Relaxed structures from a DFT study of Ru(dmbd) adsorbed on Ru/Si-terminated CsCl-type RuSi(110)

They can include metastable forms and reference structures, such as a clean host or a free molecule. Learned potentials proposed many of the starting structures, and made any amorphous part.

A slab (C6H10Ru33Si32), relaxed in rev-vdW-DF2 with the first 32 atoms held:
81
Lattice="10.1525 0 0 -3.3842 9.5719 0 0 0 25" pbc="T T F"
Ru 0.846 1.196 6
Si 3.384 1.196 6
Ru 5.922 1.196 6
Si 8.46 1.196 6
Si 0 3.59 6
Ru 2.538 3.59 6
Si 5.076 3.59 6
Ru 7.614 3.59 6
Ru -0.846 5.982 6
Si 1.692 5.982 6
Ru 4.23 5.982 6
Si 6.768 5.982 6
Si -1.692 8.375 6
Ru 0.846 8.375 6
Si 3.384 8.375 6
Ru 5.922 8.375 6
Si 0 0 8.072
Ru 2.538 0 8.072
Si 5.076 0 8.072
Ru 7.614 0 8.072
Ru -0.846 2.393 8.072
Si 1.692 2.393 8.072
Ru 4.23 2.393 8.072
Si 6.768 2.393 8.072
Si -1.692 4.786 8.072
Ru 0.846 4.786 8.072
Si 3.384 4.786 8.072
Ru 5.922 4.786 8.072
Ru -2.538 7.179 8.072
Si 0 7.179 8.072
Ru 2.538 7.179 8.072
Si 5.076 7.179 8.072
Ru 0.844 1.2 10.091
Ru 5.911 1.196 10.105
Ru 2.529 3.588 10.085
Ru 7.619 3.586 10.084
Ru -0.854 5.99 10.106
Ru 4.245 5.965 10.065
Ru 0.862 8.361 10.103
Ru 5.916 8.386 10.074
Si 3.38 1.189 10.201
Si 8.461 1.205 10.182
Si 0.002 3.599 10.185
Si 5.081 3.589 10.168
Si 1.701 5.986 10.204
Si 6.763 5.975 10.162
Si -1.688 8.388 10.192
Si 3.393 8.387 10.18
Ru 2.524 0.004 12.139
Ru 7.628 0.02 12.126
Ru -0.849 2.413 12.126
Ru 4.221 2.45 12.123
Ru 0.846 4.793 12.136
Ru 5.939 4.77 12.121
Ru 7.527 7.173 12.111
Si 0.018 0.023 12.227
Si 1.688 2.376 12.249
Si 3.394 4.842 12.241
Ru 2.625 7.18 12.151
Si 5.127 0.177 12.347
Si 6.77 2.398 12.3
Si 8.442 4.777 12.292
Si -0.227 7.059 12.338
Si 5.038 7.149 12.265
Ru 1.067 8.07 13.924
H 3.627 1.001 15.182
H 1.432 0.164 15.28
H -2.296 7.993 15.289
C 4.064 0.032 15.433
H -1.486 6.076 15.417
H -0.019 5.1 15.657
H 2.138 6.042 15.667
C 1.746 7.059 15.723
C -0.223 8.532 15.714
C 0.327 7.214 15.844
C -1.704 8.784 15.769
H 5.042 0.1 15.919
C -0.551 6.003 15.989
H 2.436 7.781 16.17
H -2.024 8.853 16.824
H -0.817 5.867 17.052

A slab (C6H10Ru33Si32), relaxed in rev-vdW-DF2 with the first 32 atoms held:
81
Lattice="10.1525 0 0 -3.3842 9.5719 0 0 0 25" pbc="T T F"
Ru 0.846 1.196 6
Si 3.384 1.196 6
Ru 5.922 1.196 6
Si 8.46 1.196 6
Si 0 3.59 6
Ru 2.538 3.59 6
Si 5.076 3.59 6
Ru 7.614 3.59 6
Ru -0.846 5.982 6
Si 1.692 5.982 6
Ru 4.23 5.982 6
Si 6.768 5.982 6
Si -1.692 8.375 6
Ru 0.846 8.375 6
Si 3.384 8.375 6
Ru 5.922 8.375 6
Si 0 0 8.072
Ru 2.538 0 8.072
Si 5.076 0 8.072
Ru 7.614 0 8.072
Ru -0.846 2.393 8.072
Si 1.692 2.393 8.072
Ru 4.23 2.393 8.072
Si 6.768 2.393 8.072
Si -1.692 4.786 8.072
Ru 0.846 4.786 8.072
Si 3.384 4.786 8.072
Ru 5.922 4.786 8.072
Ru -2.538 7.179 8.072
Si 0 7.179 8.072
Ru 2.538 7.179 8.072
Si 5.076 7.179 8.072
Ru 0.859 1.194 10.074
Ru 5.917 1.199 10.084
Ru 2.542 3.589 10.091
Ru 7.624 3.584 10.105
Ru -0.865 5.992 10.103
Ru 4.232 5.973 10.085
Ru 0.849 8.365 10.105
Ru 5.901 8.383 10.065
Si 3.392 1.2 10.182
Si 8.455 1.189 10.162
Si 0.01 3.597 10.192
Si 5.084 3.595 10.185
Si 1.686 5.976 10.201
Si 6.768 5.991 10.203
Si -1.684 8.388 10.18
Si 3.382 8.379 10.168
Ru 2.552 0.019 12.126
Ru 7.594 0.01 12.121
Ru 9.33 2.308 12.111
Ru 4.25 2.396 12.126
Ru 0.854 4.775 12.139
Ru 5.93 4.788 12.135
Ru 2.596 7.189 12.122
Si 1.707 2.418 12.226
Si 3.37 4.777 12.249
Si 5.127 7.207 12.242
Ru -2.565 7.258 12.151
Si 5.081 0.003 12.301
Si 6.766 2.372 12.292
Si 8.425 4.534 12.337
Si 0.151 7.287 12.348
Si 6.753 9.525 12.265
Ru -1.208 6.091 13.927
H 1.429 6.192 15.177
H -0.084 2.904 15.272
H 1.425 3.843 15.267
H 7.989 2.983 15.408
C 0.369 6.257 15.432
H 6.557 4.01 15.65
C -0.313 5.032 15.708
H 6.678 6.363 15.677
C 7.768 6.355 15.732
C 0.446 3.736 15.755
C -1.739 5.08 15.841
H 0.088 7.194 15.923
C 7.59 3.831 15.982
H -1.952 7.25 16.189
H 0.625 3.456 16.809
H 7.555 3.531 17.044

A slab (C6H10Ru33Si32), relaxed in rev-vdW-DF2 with the first 32 atoms held:
81
Lattice="10.1525 0 0 -3.3842 9.5719 0 0 0 25" pbc="T T F"
Ru 0.846 1.196 6
Si 3.384 1.196 6
Ru 5.922 1.196 6
Si 8.46 1.196 6
Si 0 3.59 6
Ru 2.538 3.59 6
Si 5.076 3.59 6
Ru 7.614 3.59 6
Ru -0.846 5.982 6
Si 1.692 5.982 6
Ru 4.23 5.982 6
Si 6.768 5.982 6
Si -1.692 8.375 6
Ru 0.846 8.375 6
Si 3.384 8.375 6
Ru 5.922 8.375 6
Si 0 0 8.072
Ru 2.538 0 8.072
Si 5.076 0 8.072
Ru 7.614 0 8.072
Ru -0.846 2.393 8.072
Si 1.692 2.393 8.072
Ru 4.23 2.393 8.072
Si 6.768 2.393 8.072
Si -1.692 4.786 8.072
Ru 0.846 4.786 8.072
Si 3.384 4.786 8.072
Ru 5.922 4.786 8.072
Ru -2.538 7.179 8.072
Si 0 7.179 8.072
Ru 2.538 7.179 8.072
Si 5.076 7.179 8.072
Ru 0.846 1.196 10.083
Ru 5.922 1.196 10.125
Ru 2.528 3.593 10.075
Ru 7.611 3.584 10.099
Ru -0.846 5.982 10.082
Ru 4.23 5.982 10.082
Ru 0.849 8.381 10.099
Ru 5.933 8.372 10.075
Si 3.388 1.211 10.214
Si 8.457 1.182 10.214
Si -0.003 3.592 10.17
Si 5.066 3.588 10.203
Si 1.686 5.979 10.169
Si 6.774 5.986 10.169
Si -1.689 8.373 10.17
Si 3.394 8.377 10.203
Ru -0.805 2.413 12.122
Ru 0.831 4.79 12.121
Ru 5.935 4.838 12.122
Ru 2.526 7.128 12.122
Ru -2.522 7.176 12.121
Ru -0.886 9.553 12.123
Si 1.726 2.405 12.231
Ru 4.196 2.452 12.162
Si 3.381 4.764 12.24
Si 5.08 7.201 12.24
Ru 4.265 9.513 12.162
Si 6.735 9.56 12.231
Si 6.882 2.584 12.297
Si -1.674 4.811 12.307
Si -0.018 7.154 12.307
Si 1.579 9.383 12.296
Ru 5.924 1.197 13.862
H 8.361 0.043 15.204
H 3.49 2.358 15.204
H 3.717 0.536 15.33
C 7.668 0.88 15.315
C 4.183 1.522 15.316
H 8.134 1.865 15.323
H 5.259 3.913 15.747
H 3.208 8.063 15.757
C 6.397 0.637 15.881
C 5.454 1.767 15.879
H 6.915 3.376 16.115
H 1.553 8.602 16.126
C 5.853 3.163 16.288
C 2.616 8.815 16.297
H 5.663 3.288 17.369
H 2.807 8.695 17.378
